Relaxed structures from a DFT study of these cases:
- a C dangling bond (backed by three Si) with N in place of the C near the interface of Al2O3 on 4H-SiC(0001)
- a C dangling bond (backed by three Si) near the interface of Al2O3 on 4H-SiC(0001)

They can include metastable forms and reference structures, such as a clean host or a free molecule. Learned potentials proposed many of the starting structures, and made any amorphous part.

A periodic cell (Al50C74H3NO81Si75), relaxed in HSE06:
284
Lattice="11.0974 0 0 -0.4268 11.0892 0 0.2194 0.2714 24.2736" pbc="T T T"
C 8.17 0.778 0.127
C 10.301 3.11 0.231
C 7.322 3.751 0.221
C 4.268 4.434 0.184
C 6.513 6.639 0.23
C 0.411 8.171 0.212
C 8.679 8.867 0.248
C 5.578 9.616 0.186
C 0.042 0.088 0.286
C 5.167 1.514 0.322
C 3.429 7.505 0.279
C 2.57 10.466 0.27
C 2.201 2.334 0.371
C 1.255 5.24 0.378
N 9.456 5.945 0.526
Si 6.476 0.256 0.81
Si 8.598 2.509 0.799
Si 4.747 6.179 0.772
Si 6.888 8.39 0.795
Si 0.441 1.848 0.881
Si 5.602 3.271 0.853
Si 7.779 5.449 0.905
Si 1.7 7.007 0.876
Si 3.911 9.201 0.905
Si 0.851 9.882 0.884
Si 8.994 10.654 0.86
Si 3.476 1.065 0.985
Si 2.614 4.053 1.008
Si 9.891 7.622 0.974
Si 10.661 4.766 1.067
C 6.462 0.288 2.728
C 8.593 2.511 2.729
C 4.733 6.217 2.707
C 6.902 8.429 2.714
C 3.464 1.05 2.829
C 0.483 1.797 2.776
C 5.597 3.262 2.755
C 7.729 5.461 2.79
C 1.745 6.96 2.78
C 9.874 7.689 2.833
C 3.883 9.198 2.779
C 0.906 9.914 2.774
C 9.016 10.655 2.755
C 2.611 4.018 2.852
C 10.713 4.733 2.893
Si 1.746 0.549 3.415
Si 9.863 1.292 3.393
Si 6.886 2.019 3.368
Si 3.906 2.782 3.435
Si 8.991 4.224 3.439
Si 6.015 4.989 3.388
Si 3.043 5.752 3.418
Si 8.155 7.193 3.41
Si 5.181 7.941 3.358
Si 2.181 8.684 3.412
Si 10.292 9.425 3.411
Si 7.31 10.153 3.378
Si 4.337 10.903 3.414
Si 0.904 3.503 3.463
Si 0.055 6.47 3.467
C 1.754 0.549 5.303
C 9.866 1.294 5.293
C 6.878 2.023 5.275
C 3.898 2.772 5.317
C 0.908 3.503 5.337
C 9.003 4.237 5.322
C 6.017 4.991 5.287
C 3.042 5.737 5.309
C 0.054 6.466 5.339
C 8.154 7.204 5.3
C 5.173 7.943 5.268
C 2.185 8.681 5.304
C 10.294 9.429 5.3
C 7.306 10.155 5.277
C 4.322 10.901 5.299
Si 6.456 0.299 5.912
Si 3.465 1.042 5.924
Si 0.476 1.776 5.936
Si 8.576 2.514 5.927
Si 5.61 3.265 5.919
Si 2.618 4.007 5.938
Si 10.717 4.736 5.946
Si 7.725 5.48 5.925
Si 4.749 6.225 5.924
Si 1.762 6.959 5.946
Si 9.863 7.704 5.928
Si 6.875 8.436 5.917
Si 3.896 9.174 5.921
Si 0.905 9.911 5.929
Si 9.009 10.657 5.916
C 6.447 0.296 7.797
C 3.465 1.044 7.806
C 0.481 1.775 7.819
C 8.572 2.517 7.814
C 5.613 3.269 7.805
C 2.618 4.003 7.822
C 10.718 4.735 7.827
C 7.736 5.487 7.805
C 4.75 6.225 7.812
C 1.76 6.95 7.828
C 9.865 7.707 7.804
C 6.871 8.437 7.803
C 3.89 9.175 7.815
C 0.909 9.904 7.812
C 9.007 10.659 7.801
Si 8.141 0.789 8.438
Si 5.178 1.54 8.422
Si 2.194 2.276 8.446
Si 10.284 3.001 8.435
Si 4.33 4.497 8.438
Si 9.44 5.987 8.443
Si 0.474 8.178 8.45
Si 8.577 8.932 8.436
Si 2.611 10.414 8.45
Si 10.724 11.131 8.432
Si 7.314 3.778 8.455
Si 1.331 5.224 8.46
Si 6.46 6.711 8.453
Si 3.466 7.451 8.453
Si 5.597 9.663 8.456
C 8.117 0.783 10.333
C 5.178 1.554 10.293
C 10.271 2.987 10.313
C 4.331 4.49 10.332
C 9.457 6.004 10.313
C 6.466 6.706 10.335
C 3.456 7.445 10.349
C 0.483 8.165 10.342
C 8.572 8.94 10.312
C 10.728 11.117 10.314
C 2.199 2.282 10.355
C 7.325 3.801 10.37
C 1.328 5.206 10.366
C 5.585 9.656 10.361
C 2.61 10.427 10.354
Si 0.474 1.763 10.896
Si 8.555 2.505 10.896
Si 5.625 3.268 10.917
Si 2.628 4.006 10.945
Si 10.686 4.726 10.939
Si 4.764 6.223 10.94
Si 0.907 9.883 10.949
Si 8.998 10.658 10.902
Si 6.402 0.295 10.976
Si 3.491 1.069 10.957
Si 7.786 5.548 11.032
Si 1.753 6.923 10.965
Si 9.856 7.726 10.957
Si 6.874 8.424 10.992
Si 3.876 9.168 10.953
H 0.498 1.716 12.371
H 4.735 6.196 12.43
O 10.569 4.659 12.52
O 9.075 10.739 12.536
O 6.173 0.346 12.604
O 3.637 1.164 12.633
O 8.438 2.443 12.559
O 5.619 3.195 12.589
O 2.788 4.022 12.626
O 1.836 6.878 12.627
O 9.746 7.905 12.609
O 6.911 8.291 12.59
O 3.752 9.261 12.604
O 0.887 9.684 12.592
O 7.995 5.721 12.659
Al 8.111 7.432 13.549
Al 4.244 10.832 13.471
Al 4.033 2.915 13.55
Al 9.562 1.043 13.747
Al 9.365 4.093 13.663
Al 2.01 8.491 13.669
Al 10.161 9.439 13.683
Al 6.909 2.367 13.751
Al 2.554 5.42 13.932
O 10.329 2.611 14.137
O 10.471 11.117 14.409
O 7.955 1.031 14.599
O 5.142 1.962 14.637
O 7.744 3.776 14.583
O 8.697 8.908 14.611
O 2.717 10.138 14.594
O 3.934 4.395 14.729
O 2.873 7.083 14.723
O 0.477 8.784 14.771
O 2.016 1.659 14.891
Al 1.082 11.034 14.874
O 1.267 4.543 14.956
Al 0.705 2.792 15.062
O 9.773 5.213 15.054
O 5.141 10.478 15.136
O 7.638 6.822 15.236
Al 7.965 5.141 15.719
Al 6.678 11.19 15.777
Al 0.145 5.484 15.978
Al 3.815 9.62 16.063
Al 4.734 1.38 16.244
Al 8.151 8.388 16.217
Al 4.437 4.39 16.417
Al 2.835 7.165 16.481
O 10.956 2.395 16.644
O 0.968 6.894 16.612
Al 0.372 8.623 16.599
O 0.578 10.67 16.623
O 6.222 4.374 16.759
O 4.523 8.011 16.824
O 2.305 8.884 16.846
O 6.394 1.386 16.893
O 7.361 10.021 16.891
O 3.466 11.122 17.025
O 4.04 2.773 17.139
O 9.704 8.466 17.151
O 8.885 5.073 17.319
O 3.247 5.535 17.264
Al 0.233 0.944 17.562
O 0.346 4.709 17.635
Al 6.845 2.951 17.696
O 7.288 7.455 17.711
Al 10.035 3.575 17.757
Al 1.917 10.44 17.858
O 8.526 2.633 18.087
Al 5.626 7.788 18.202
O 1.841 1.092 18.38
Al 1.877 5.168 18.416
Al 8.634 6.482 18.363
O 9.653 11.239 18.541
Al 3.266 2.112 18.583
O 0.58 9.064 18.626
Al 7.122 10.322 18.677
O 5.544 9.488 18.889
Al 9.897 9.07 18.976
O 10.621 2.636 19.25
O 2.363 3.554 19.212
Al 9.146 1.468 19.4
O 6.159 3.465 19.363
O 9.811 7.244 19.424
O 2.696 9.989 19.351
O 7.365 0.82 19.55
O 4.593 1.189 19.487
O 5.358 6.467 19.517
O 8.19 9.317 19.608
O 1.695 6.434 19.683
Al 4.305 10.468 19.677
O 8.124 5.519 19.767
Al 1.778 8.418 19.842
Al 6.47 5.121 19.948
Al 0.995 2.853 20.138
Al 5.915 2.053 20.456
O 3.374 8.123 20.619
Al 9.42 6.302 20.935
O 10.206 9.703 20.958
O 1.509 1.376 21.054
Al 4.427 6.889 21.065
O 9.609 1.156 21.203
O 0.665 4.195 21.214
Al 1.506 5.816 21.428
Al 8.514 9.199 21.405
O 4.506 10.319 21.442
Al 11.146 0.264 21.498
O 1.363 9.076 21.532
O 4.417 2.556 21.613
O 3.421 5.47 21.608
O 11.018 6.832 21.733
O 8.27 7.419 21.7
O 7.201 2.345 21.797
O 6.439 5.151 21.786
O 5.72 7.869 21.874
O 9.223 4.724 22.023
Al 3.022 9.324 22.047
O 7.26 10.361 21.971
Al 2.979 1.445 22.134
Al 8.253 0.944 22.383
Al 7.653 3.966 22.524
Al -0.018 8.504 22.531
Al 5.747 9.592 22.493
Al 3.939 4.066 22.625
Al 6.897 6.786 22.572
Al 10.811 4.294 22.755
O 2.753 10.962 23.044
O 0.378 0.347 23.149
O 3.525 8.055 23.145
O 9.359 9.143 23.125
O 2.61 2.818 23.192
O 1.229 5.283 23.236
H 5.362 1.78 23.502

A periodic cell (Al50C74H3NO81Si75, charge +1, net moment 1 μB), relaxed in HSE06:
284
Lattice="11.0974 0 0 -0.4268 11.0892 0 0.2194 0.2714 24.2736" pbc="T T T"
C 8.176 0.787 0.13
C 0.077 0.051 0.238
C 10.291 3.116 0.219
C 7.317 3.759 0.218
C 4.269 4.436 0.183
C 6.527 6.655 0.229
C 0.417 8.154 0.2
C 8.716 8.879 0.235
C 5.581 9.625 0.189
C 5.166 1.518 0.32
C 3.434 7.508 0.279
C 2.568 10.47 0.263
C 2.197 2.325 0.355
C 1.257 5.235 0.374
N 9.458 5.947 0.522
Si 6.466 0.261 0.822
Si 8.588 2.526 0.806
Si 4.751 6.184 0.776
Si 6.874 8.402 0.816
Si 0.425 1.883 0.875
Si 5.6 3.276 0.856
Si 7.78 5.454 0.908
Si 1.709 6.995 0.877
Si 3.913 9.199 0.911
Si 0.869 9.836 0.897
Si 8.944 10.673 0.901
Si 3.474 1.064 0.988
Si 2.614 4.053 1.006
Si 9.908 7.611 0.981
Si 10.663 4.771 1.067
C 6.46 0.292 2.731
C 8.589 2.516 2.729
C 4.734 6.22 2.706
C 6.904 8.435 2.72
C 3.463 1.05 2.826
C 0.476 1.788 2.758
C 5.595 3.264 2.754
C 2.609 4.015 2.846
C 7.729 5.464 2.789
C 1.746 6.958 2.777
C 9.875 7.688 2.832
C 3.883 9.201 2.779
C 0.904 9.908 2.772
C 9.016 10.658 2.76
C 10.712 4.731 2.889
Si 1.748 0.546 3.414
Si 9.857 1.303 3.403
Si 6.882 2.025 3.375
Si 3.906 2.782 3.439
Si 8.989 4.229 3.445
Si 6.015 4.99 3.393
Si 3.044 5.75 3.42
Si 8.155 7.192 3.417
Si 5.177 7.941 3.366
Si 2.183 8.678 3.42
Si 10.294 9.419 3.419
Si 7.297 10.156 3.393
Si 4.333 10.905 3.422
Si 0.904 3.503 3.461
Si 0.058 6.467 3.472
C 1.752 0.548 5.298
C 9.865 1.295 5.293
C 6.878 2.025 5.276
C 3.898 2.772 5.316
C 0.907 3.499 5.331
C 9.002 4.239 5.322
C 6.017 4.992 5.286
C 3.041 5.736 5.307
C 0.054 6.466 5.339
C 8.154 7.205 5.301
C 5.173 7.944 5.269
C 2.185 8.681 5.304
C 10.293 9.43 5.3
C 7.306 10.157 5.281
C 4.322 10.902 5.301
Si 6.454 0.302 5.92
Si 3.464 1.043 5.927
Si 0.477 1.776 5.94
Si 8.575 2.517 5.933
Si 5.609 3.267 5.923
Si 2.617 4.006 5.94
Si 10.716 4.735 5.949
Si 7.724 5.481 5.93
Si 4.748 6.225 5.928
Si 9.863 7.703 5.934
Si 6.874 8.435 5.923
Si 3.895 9.174 5.927
Si 0.905 9.912 5.933
Si 9.009 10.658 5.923
Si 1.762 6.958 5.95
C 6.446 0.297 7.799
C 3.464 1.045 7.805
C 0.481 1.775 7.818
C 8.572 2.518 7.815
C 5.613 3.27 7.806
C 2.616 4.003 7.821
C 10.719 4.735 7.825
C 7.736 5.488 7.806
C 4.749 6.225 7.812
C 1.761 6.95 7.828
C 9.865 7.708 7.805
C 6.871 8.438 7.805
C 3.89 9.176 7.816
C 0.909 9.905 7.812
C 9.007 10.66 7.801
Si 8.14 0.79 8.442
Si 5.177 1.541 8.425
Si 2.193 2.277 8.449
Si 10.284 3.002 8.438
Si 4.329 4.497 8.441
Si 9.44 5.987 8.446
Si 8.577 8.933 8.44
Si 10.724 11.132 8.435
Si 7.314 3.779 8.458
Si 1.331 5.224 8.463
Si 6.46 6.711 8.456
Si 3.466 7.451 8.456
Si 0.475 8.178 8.453
Si 5.596 9.663 8.46
Si 2.611 10.415 8.453
C 8.117 0.784 10.335
C 5.177 1.555 10.294
C 10.272 2.988 10.313
C 4.331 4.491 10.331
C 9.458 6.005 10.314
C 6.466 6.707 10.336
C 3.456 7.446 10.349
C 0.484 8.166 10.342
C 8.572 8.941 10.313
C 10.728 11.119 10.314
C 2.199 2.283 10.355
C 7.326 3.802 10.37
C 1.329 5.207 10.365
C 5.584 9.657 10.361
C 2.61 10.428 10.354
Si 0.475 1.764 10.899
Si 8.556 2.506 10.898
Si 5.626 3.27 10.916
Si 2.628 4.006 10.945
Si 10.687 4.727 10.941
Si 4.764 6.223 10.942
Si 0.907 9.885 10.95
Si 8.998 10.659 10.904
Si 6.402 0.296 10.978
Si 3.491 1.071 10.959
Si 7.787 5.549 11.034
Si 1.753 6.923 10.965
Si 9.857 7.727 10.958
Si 6.873 8.425 10.994
Si 3.876 9.169 10.955
H 0.498 1.717 12.373
H 4.735 6.196 12.432
O 10.572 4.659 12.522
O 9.079 10.74 12.537
O 6.172 0.344 12.606
O 3.637 1.166 12.635
O 8.441 2.446 12.56
O 5.622 3.198 12.588
O 2.788 4.023 12.624
O 1.837 6.877 12.627
O 9.747 7.906 12.609
O 6.909 8.294 12.591
O 3.748 9.261 12.606
O 0.888 9.689 12.593
O 7.996 5.724 12.659
Al 4.039 2.922 13.548
Al 8.111 7.434 13.547
Al 4.241 10.834 13.469
Al 9.564 1.045 13.748
Al 9.369 4.091 13.665
Al 2.015 8.491 13.664
Al 10.161 9.442 13.68
Al 6.911 2.371 13.75
Al 2.555 5.422 13.928
O 10.332 2.612 14.143
O 10.47 11.118 14.415
O 7.957 1.035 14.599
O 5.149 1.973 14.638
O 7.747 3.777 14.584
O 8.696 8.912 14.608
O 2.718 10.139 14.599
O 3.935 4.4 14.724
O 2.874 7.085 14.723
O 0.48 8.787 14.768
O 2.019 1.656 14.901
Al 1.083 11.033 14.87
O 1.271 4.542 14.957
Al 0.709 2.791 15.063
O 9.774 5.214 15.058
O 5.133 10.496 15.146
O 7.64 6.825 15.237
Al 7.967 5.143 15.713
Al 6.68 11.194 15.774
Al 0.149 5.484 15.973
Al 3.81 9.625 16.066
Al 4.737 1.372 16.236
Al 8.152 8.389 16.209
Al 4.437 4.388 16.41
Al 2.837 7.164 16.478
O 0.97 6.893 16.614
Al 0.377 8.621 16.586
O 0.582 10.669 16.627
O 10.961 2.393 16.652
O 6.22 4.379 16.757
O 4.524 8.018 16.823
O 6.394 1.383 16.9
O 2.304 8.882 16.854
O 7.361 10.024 16.892
O 3.463 11.125 17.041
O 4.041 2.77 17.133
O 9.708 8.472 17.142
O 8.875 5.062 17.321
O 3.249 5.534 17.263
Al 0.237 0.938 17.557
O 0.343 4.709 17.636
Al 6.85 2.956 17.68
O 7.291 7.459 17.712
Al 10.035 3.573 17.754
Al 1.915 10.436 17.864
O 8.528 2.622 18.083
Al 5.627 7.79 18.192
O 1.832 1.089 18.407
Al 1.878 5.164 18.407
Al 8.627 6.473 18.355
Al 3.268 2.107 18.57
O 0.576 9.066 18.636
O 9.668 11.241 18.56
Al 7.114 10.328 18.669
Al 9.891 9.056 18.946
O 5.544 9.488 18.899
O 2.365 3.547 19.215
O 10.611 2.645 19.266
Al 9.15 1.473 19.397
O 6.168 3.462 19.357
O 9.804 7.243 19.414
O 2.694 9.985 19.36
O 4.587 1.189 19.5
O 5.359 6.467 19.511
O 7.365 0.822 19.565
O 8.193 9.329 19.597
O 1.699 6.43 19.679
Al 4.301 10.47 19.677
O 8.121 5.523 19.771
Al 1.778 8.411 19.834
Al 6.467 5.118 19.939
Al 0.997 2.845 20.136
Al 5.938 2.045 20.437
O 3.368 8.117 20.629
Al 9.416 6.302 20.922
Al 4.434 6.886 21.05
O 10.2 9.675 20.985
O 1.495 1.368 21.1
O 9.619 1.14 21.211
O 0.674 4.188 21.216
Al 1.518 5.808 21.416
Al 8.496 9.2 21.38
Al 11.152 0.241 21.453
O 1.359 9.084 21.528
O 4.492 10.328 21.453
O 4.438 2.563 21.616
O 3.428 5.472 21.607
O 11.019 6.821 21.726
O 8.28 7.428 21.704
O 7.212 2.345 21.799
O 6.436 5.154 21.785
O 5.723 7.872 21.869
O 9.22 4.732 22.022
Al 3.017 9.32 22.039
O 7.256 10.359 21.977
Al 3.024 1.452 22.115
Al 8.252 0.942 22.375
Al 7.652 3.97 22.519
Al -0.019 8.489 22.507
Al 5.738 9.589 22.493
Al 3.954 4.073 22.619
Al 6.9 6.79 22.565
Al 10.81 4.314 22.742
O 2.713 10.967 23.049
O 9.34 9.14 23.145
O 2.621 2.81 23.188
O 1.232 5.284 23.234
O 3.536 8.072 23.152
O -0.15 11.308 23.166
H 5.366 1.784 23.5
